Relaxed structures from a DFT study of the etch step CH3F(g) → CH3 (on 1 O) + F (on 1 Ti) (CH3F breaking its C-F bond) on bare rutile TiO2(110)

They can include metastable forms and reference structures, such as a clean host or a free molecule. Learned potentials proposed many of the starting structures, and made any amorphous part.

A slab (CFH15O78Ti36), relaxed in r2SCAN+rVV10 with the first 54 atoms held:
131
Lattice="10.9719 0 0 3.3121 10.4601 0 0 0 25" pbc="T T F"
H 0.693 0.504 6
H 3.074 2.247 6
H 5.455 3.991 6
H 7.835 5.734 6
H 10.216 7.477 6
H 12.597 9.221 6
H 6.201 1.511 6.433
O 2.484 1.582 6.391
O 4.865 3.325 6.391
H 8.581 3.255 6.433
H 10.962 4.998 6.433
O 7.245 5.068 6.391
H 2.371 6.741 6.433
O 9.626 6.812 6.391
H 4.751 8.485 6.433
O 12.007 8.555 6.391
H 7.132 10.228 6.433
O 3.415 10.299 6.391
O 6.676 0.872 7.001
O 9.057 2.615 7.001
O 11.438 4.358 7.001
O 2.846 6.102 7.001
O 5.227 7.845 7.001
O 7.608 9.588 7.001
Ti 0 0 8.27
Ti 5.486 0 8.27
O 9.032 0.152 8.27
O 4.321 1.591 8.27
Ti 2.381 1.743 8.27
Ti 7.867 1.743 8.27
O 11.413 1.895 8.27
O 6.701 3.335 8.27
Ti 4.761 3.487 8.27
Ti 10.247 3.487 8.27
O 2.821 3.639 8.27
O 9.082 5.078 8.27
Ti 1.656 5.23 8.27
Ti 7.142 5.23 8.27
O 5.202 5.382 8.27
O 11.463 6.821 8.27
Ti 4.037 6.973 8.27
Ti 9.523 6.973 8.27
O 7.583 7.125 8.27
O 2.871 8.565 8.27
Ti 6.417 8.717 8.27
Ti 11.903 8.717 8.27
O 9.963 8.869 8.27
O 5.252 10.308 8.27
O 6.676 0.872 9.538
O 9.057 2.615 9.538
O 11.438 4.358 9.538
O 2.846 6.102 9.538
O 5.227 7.845 9.538
O 7.608 9.588 9.538
O 2.39 1.728 10.306
O 4.783 3.48 10.303
O 7.16 5.221 10.308
O 9.539 6.963 10.304
O 11.931 8.714 10.309
O 3.328 10.45 10.315
Ti 3.595 2.584 11.447
Ti 1.21 0.833 11.49
O 2.43 4.182 11.548
Ti 5.983 4.332 11.468
Ti 8.366 6.078 11.468
Ti 10.752 7.825 11.452
O 9.573 9.413 11.549
Ti 13.135 9.571 11.497
O 8.64 0.697 11.562
O 4.736 1.032 11.557
O 11.021 2.441 11.559
O 7.116 2.776 11.56
O 9.498 4.521 11.561
O 4.812 5.925 11.552
O 11.88 6.263 11.559
O 7.194 7.668 11.551
O 3.289 8.005 11.572
O 5.67 9.749 11.567
Ti 6.7 0.85 11.686
Ti 9.083 2.593 11.685
Ti 11.462 4.335 11.683
Ti 2.87 6.077 11.686
Ti 5.251 7.819 11.684
Ti 7.634 9.565 11.683
O 2.402 1.748 12.829
O 4.773 3.482 12.842
O 7.155 5.226 12.847
O 9.536 6.969 12.842
O 11.905 8.705 12.837
O 3.328 10.457 12.87
O 6.684 0.863 13.53
O 9.067 2.613 13.529
O 11.453 4.354 13.529
O 2.865 6.077 13.53
O 5.253 7.821 13.529
O 7.633 9.571 13.528
Ti 2.399 1.739 14.617
Ti 4.777 3.48 14.633
Ti 7.156 5.222 14.64
Ti 9.539 6.967 14.635
Ti 11.916 8.708 14.63
Ti 3.327 10.451 14.712
O 9.055 0.096 14.924
O 11.472 1.863 14.935
O 2.843 8.576 14.916
O 5.26 10.349 14.925
O 4.31 1.626 14.96
Ti 7.881 1.734 15.012
O 6.69 3.367 14.965
Ti 10.26 3.484 15.004
O 2.871 3.592 14.969
O 9.066 5.108 14.967
Ti 1.671 5.221 15.015
O 5.249 5.335 14.973
O 11.442 6.846 14.962
Ti 4.051 6.965 15.011
O 7.626 7.075 14.974
Ti 6.437 8.704 15.003
O 10 8.815 14.969
Ti 8.813 10.452 15.014
O 6.692 0.863 16.079
O 9.089 2.587 16.076
O 11.457 4.337 16.081
O 2.859 6.098 16.079
O 5.226 7.863 16.075
O 7.609 9.591 16.08
F 3.302 10.42 16.935
H 1.892 0.22 17.598
H 0.824 1.688 17.6
C 0.902 0.622 17.805
H 0.579 0.386 18.814

A slab (CFH15O78Ti36), relaxed in r2SCAN+rVV10 with the first 54 atoms held:
131
Lattice="10.9719 0 0 3.3121 10.4601 0 0 0 25" pbc="T T F"
H 0.693 0.504 6
H 3.074 2.247 6
H 5.455 3.991 6
H 7.835 5.734 6
H 10.216 7.477 6
H 12.597 9.221 6
H 6.201 1.511 6.433
O 2.484 1.582 6.391
O 4.865 3.325 6.391
H 8.581 3.255 6.433
H 10.962 4.998 6.433
O 7.245 5.068 6.391
H 2.371 6.741 6.433
O 9.626 6.812 6.391
H 4.751 8.485 6.433
O 12.007 8.555 6.391
H 7.132 10.228 6.433
O 3.415 10.299 6.391
O 6.676 0.872 7.001
O 9.057 2.615 7.001
O 11.438 4.358 7.001
O 2.846 6.102 7.001
O 5.227 7.845 7.001
O 7.608 9.588 7.001
Ti 0 0 8.27
Ti 5.486 0 8.27
O 9.032 0.152 8.27
O 4.321 1.591 8.27
Ti 2.381 1.743 8.27
Ti 7.867 1.743 8.27
O 11.413 1.895 8.27
O 6.701 3.335 8.27
Ti 4.761 3.487 8.27
Ti 10.247 3.487 8.27
O 2.821 3.639 8.27
O 9.082 5.078 8.27
Ti 1.656 5.23 8.27
Ti 7.142 5.23 8.27
O 5.202 5.382 8.27
O 11.463 6.821 8.27
Ti 4.037 6.973 8.27
Ti 9.523 6.973 8.27
O 7.583 7.125 8.27
O 2.871 8.565 8.27
Ti 6.417 8.717 8.27
Ti 11.903 8.717 8.27
O 9.963 8.869 8.27
O 5.252 10.308 8.27
O 6.676 0.872 9.538
O 9.057 2.615 9.538
O 11.438 4.358 9.538
O 2.846 6.102 9.538
O 5.227 7.845 9.538
O 7.608 9.588 9.538
O 2.391 1.725 10.307
O 4.783 3.477 10.302
O 7.161 5.22 10.307
O 9.542 6.962 10.303
O 11.933 8.712 10.309
O 3.331 10.447 10.318
Ti 3.58 2.603 11.448
Ti 1.192 0.858 11.495
O 2.431 4.18 11.546
Ti 5.965 4.356 11.467
Ti 8.351 6.099 11.467
O 7.195 7.666 11.549
Ti 10.738 7.847 11.452
O 9.576 9.411 11.546
Ti 13.12 9.594 11.499
O 8.642 0.695 11.557
O 4.737 1.03 11.559
O 11.024 2.438 11.555
O 7.118 2.776 11.56
O 9.5 4.52 11.559
O 4.813 5.922 11.55
O 11.881 6.26 11.56
O 3.29 8.003 11.574
O 5.671 9.746 11.573
Ti 6.686 0.867 11.681
Ti 9.067 2.611 11.68
Ti 11.452 4.352 11.681
Ti 2.858 6.094 11.687
Ti 5.239 7.839 11.688
Ti 7.622 9.579 11.685
O 2.402 1.747 12.834
O 4.774 3.481 12.841
O 7.157 5.225 12.845
O 9.538 6.968 12.842
O 11.908 8.703 12.839
O 3.325 10.459 12.876
O 6.685 0.864 13.526
O 9.071 2.612 13.523
O 11.452 4.35 13.528
O 2.863 6.076 13.531
O 5.253 7.82 13.53
O 7.638 9.57 13.529
Ti 2.404 1.729 14.625
Ti 4.775 3.479 14.632
Ti 7.157 5.223 14.639
Ti 9.54 6.966 14.634
Ti 11.921 8.705 14.632
Ti 3.327 10.451 14.72
O 9.057 0.095 14.929
O 2.848 8.575 14.923
O 5.266 10.341 14.914
O 4.314 1.623 14.957
Ti 7.873 1.735 14.998
O 11.474 1.855 14.954
O 6.689 3.366 14.962
Ti 10.26 3.485 14.996
O 2.872 3.588 14.969
O 9.067 5.106 14.966
Ti 1.673 5.218 15.016
O 5.25 5.332 14.97
O 11.445 6.844 14.963
Ti 4.053 6.961 15.012
O 7.629 7.073 14.97
Ti 6.435 8.706 15.01
O 10.007 8.814 14.969
Ti 8.814 10.447 15.013
O 6.698 0.861 16.076
O 9.08 2.593 16.067
O 11.454 4.334 16.079
O 2.86 6.091 16.08
O 5.234 7.847 16.075
O 7.62 9.583 16.079
F 3.337 10.362 16.952
H 11.459 1.774 17.621
C 10.867 0.921 17.946
H 9.814 1.18 17.998
H 0.269 0.484 18.867
